Relaxed structures from a DFT study of the aqueous equilibrium [Sn(H2O)5]²⁺ + C2H6O7P2²⁻ ⇌ [Sn(C2H6O7P2)(H2O)2] + 3 H2O; ligand, in any protonation state: 1-hydroxyethane-1,1-diphosphonate

They can include metastable forms and fragments. Learned potentials proposed many of the starting structures.

A dissolved species (2 C, 12 H, 10 O, 2 P and 1 Sn atoms, singlet), relaxed in B3LYP-D4 in a continuum of water:
27
pbc="F F F"
Sn -2.337 -0.731 0.593
O -0.227 -1.302 0.727
P 0.887 -1.137 -0.308
O 2.259 -1.586 0.377
O 0.727 -1.892 -1.585
C 1.047 0.669 -0.648
C 2.359 0.988 -1.365
O 0.994 1.311 0.642
P -0.414 1.23 -1.656
O -1.673 0.664 -1.003
O -0.421 2.826 -1.433
O -0.217 0.98 -3.108
H 2.41 2.063 -1.598
H 2.44 0.425 -2.304
H 3.21 0.728 -0.72
O -1.919 -1.802 3.121
O -1.454 1.152 1.877
O -2.026 -2.343 -1.505
H 2.409 -1.237 1.274
H 1.324 2.221 0.558
H -0.73 3.107 -0.555
H -1.007 -1.626 3.402
H -2.469 -1.348 3.779
H -0.531 1.282 1.544
H -1.368 0.937 2.82
H -1.055 -2.319 -1.674
H -2.217 -3.26 -1.252

A dissolved species (2 C, 10 H, 9 O, 2 P and 1 Sn atoms, singlet), relaxed in B3LYP-D4 in a continuum of water:
24
pbc="F F F"
Sn -0.248 -2.754 0.053
O 1.625 -1.554 0.208
P 2.142 -0.117 0.079
O 2.856 0.045 -1.349
O 3.072 0.344 1.145
C 0.645 0.981 -0.05
C 1.041 2.433 -0.321
O -0.106 0.882 1.175
P -0.415 0.317 -1.409
O -1.062 -0.98 -0.916
O -1.592 1.372 -1.643
O 0.417 0.247 -2.646
H 0.143 3.066 -0.353
H 1.575 2.527 -1.275
H 1.699 2.793 0.484
O -0.65 -1.603 2.017
O -2.869 -2.934 0.312
H 2.19 0.019 -2.079
H 0.326 1.425 1.856
H -2.295 1.359 -0.969
H -0.5 -0.637 1.821
H -1.569 -1.682 2.325
H -3.14 -3.479 1.07
H -3.286 -2.07 0.464

A dissolved species (2 C, 8 H, 8 O, 2 P and 1 Sn atoms, singlet), relaxed in B3LYP-D4 in a continuum of water:
21
pbc="F F F"
Sn 1.566 -1.867 -1.033
O 0.25 -0.323 -1.858
P -0.474 0.732 -1.013
O -1.949 0.579 -0.829
O -0.203 2.166 -1.659
C 0.374 0.682 0.642
C 0.213 1.974 1.431
O 1.761 0.343 0.424
P -0.241 -0.807 1.565
O 0.203 -1.974 0.658
O -1.828 -0.687 1.528
O 0.224 -0.861 2.974
H 0.684 2.808 0.889
H 0.687 1.876 2.418
H -0.852 2.208 1.571
O -0.122 -3.347 -1.856
H -1.028 -3.013 -1.732
H 2.24 1.093 0.031
H 0.695 2.303 -2.008
H -2.147 -0.318 0.658
H -0.052 -3.567 -2.801

A dissolved species (2 C, 12 H, 10 O, 2 P and 1 Sn atoms, singlet), relaxed in B3LYP-D4 in a continuum of water:
27
pbc="F F F"
Sn -2.052 2.123 -0.022
O -0.74 -1.384 -1.42
P 0.754 -1.268 -1.205
O 1.615 -2.378 -1.726
O 1.295 0.098 -1.839
C 1.133 -1.172 0.621
C 2.466 -0.45 0.857
O 1.193 -2.519 1.111
P -0.229 -0.366 1.554
O -0.452 1.002 0.897
O 0.329 -0.117 3.037
O -1.438 -1.235 1.694
H 2.77 -0.567 1.907
H 2.391 0.622 0.626
H 3.247 -0.889 0.219
O -3.413 0.428 1.049
O 0.047 2.508 -1.568
O -2.273 0.605 -1.681
H 0.679 3.136 -1.178
H -4.065 0.045 0.439
H -1.643 -0.21 -1.584
H -0.19 2.889 -2.431
H 1.022 0.56 3.12
H 1.701 -3.04 0.464
H -2.101 0.979 -2.562
H -2.805 -0.319 1.315
H 0.76 0.92 -1.695

A dissolved species with 12 outer waters (2 C, 36 H, 22 O, 2 P and 1 Sn atoms, singlet), relaxed in B3LYP-D4 in a continuum of water:
63
pbc="F F F"
Sn -1.783 -0.828 0.844
O 0.16 -1.831 0.664
P 1.207 -1.689 -0.452
O 2.483 -2.517 -0.024
O 0.742 -2.132 -1.802
C 1.715 0.097 -0.438
C 3.009 0.31 -1.227
O 1.892 0.43 0.949
P 0.341 1.147 -1.129
O -0.993 0.548 -0.639
O 0.507 2.561 -0.451
O 0.461 1.292 -2.614
H 3.256 1.38 -1.279
H 2.911 -0.073 -2.251
H 3.834 -0.217 -0.727
O -0.53 -1.588 4.365
O -0.363 0.368 2.443
O -2.044 -2.297 -1.23
H 2.832 -2.289 0.898
H 2.341 1.321 1.061
H -0.055 2.714 0.385
H 0.198 -1.693 4.999
H -1.319 -1.46 4.917
H 0.534 0.365 2.017
H -0.324 -0.235 3.226
H -1.15 -2.318 -1.639
H -2.149 -3.163 -0.756
O -3.354 1.608 -1.579
H -3.834 0.765 -1.763
H -2.47 1.291 -1.287
O 3.571 -0.75 -5.038
H 2.621 -0.801 -4.762
H 3.57 -1.006 -5.971
O -2.275 -4.452 0.426
H -1.747 -4.226 1.228
H -3.181 -4.58 0.746
O -0.946 2.939 1.665
H -0.853 2.073 2.12
H -1.894 2.993 1.374
O 0.958 -0.869 -4.217
H 0.934 -1.471 -3.44
H 0.77 -0.007 -3.78
O -1.83 2.295 -3.913
H -0.996 1.964 -3.516
H -2.489 2.126 -3.209
O -4.315 -0.933 -2.139
H -5.045 -1.27 -1.597
H -3.534 -1.468 -1.87
O -0.461 -3.781 2.473
H -0.624 -3.16 3.213
H -0.035 -3.203 1.804
O -3.524 3.019 0.785
H -3.583 2.49 -0.049
H -4.128 2.583 1.405
O 1.212 4.492 2.41
H 0.359 4.035 2.234
H 1.239 4.622 3.37
O 3.085 2.742 1.432
H 2.442 3.381 1.833
H 3.778 2.621 2.099
O 3.273 -1.592 2.306
H 2.741 -1.933 3.042
H 2.85 -0.741 2.056

A dissolved species with 12 outer waters (2 C, 34 H, 21 O, 2 P and 1 Sn atoms, singlet), relaxed in B3LYP-D4 in a continuum of water:
60
pbc="F F F"
Sn 0.414 -1.827 -1.166
O 2.281 -0.717 -0.89
P 2.845 0.706 -0.952
O 3.579 0.924 -2.353
O 3.805 1.025 0.149
C 1.4 1.873 -1.011
C 1.871 3.321 -1.18
O 0.627 1.721 0.186
P 0.337 1.369 -2.449
O -0.348 0.042 -2.078
O -0.771 2.471 -2.621
O 1.213 1.318 -3.668
H 1.004 3.995 -1.146
H 2.388 3.461 -2.138
H 2.56 3.593 -0.369
O -0.124 -0.733 0.792
O -2.278 -2.827 -0.245
H 2.916 0.994 -3.088
H 1.051 2.193 0.966
H -1.33 2.646 -1.777
H 0.135 0.225 0.661
H -1.077 -0.742 1.099
H -2.85 -3.634 -0.216
H -2.57 -2.257 0.499
O -2.229 -6.051 2.149
H -1.486 -5.413 2.01
H -2.617 -5.807 3.002
O 3.661 -0.529 2.507
H 3.654 -0.027 1.664
H 2.887 -1.126 2.465
O 1.578 2.946 2.324
H 1.494 2.35 3.084
H 2.554 3.074 2.204
O 4.217 3.197 1.707
H 4.152 2.421 1.097
H 4.841 2.926 2.397
O -3.849 0.917 -0.109
H -3.671 0.319 -0.888
H -4.795 1.125 -0.129
O 1.841 3.598 -5.095
H 1.598 2.801 -4.57
H 1.17 4.255 -4.859
O -2.655 -0.807 1.59
H -3.191 -0.122 1.116
H -2.867 -0.737 2.533
O -0.321 -4.27 1.346
H 0.231 -3.632 1.848
H -0.943 -3.722 0.823
O -1.953 2.866 -0.368
H -2.671 2.198 -0.238
H -1.183 2.522 0.128
O 1.308 -2.246 2.574
H 1.015 -2.101 3.487
H 0.792 -1.604 2.033
O -3.682 -5.169 -0.03
H -3.256 -5.534 0.785
H -4.62 -5.07 0.195
O -3.054 -0.759 -2.056
H -2.169 -0.368 -2.213
H -2.859 -1.56 -1.52
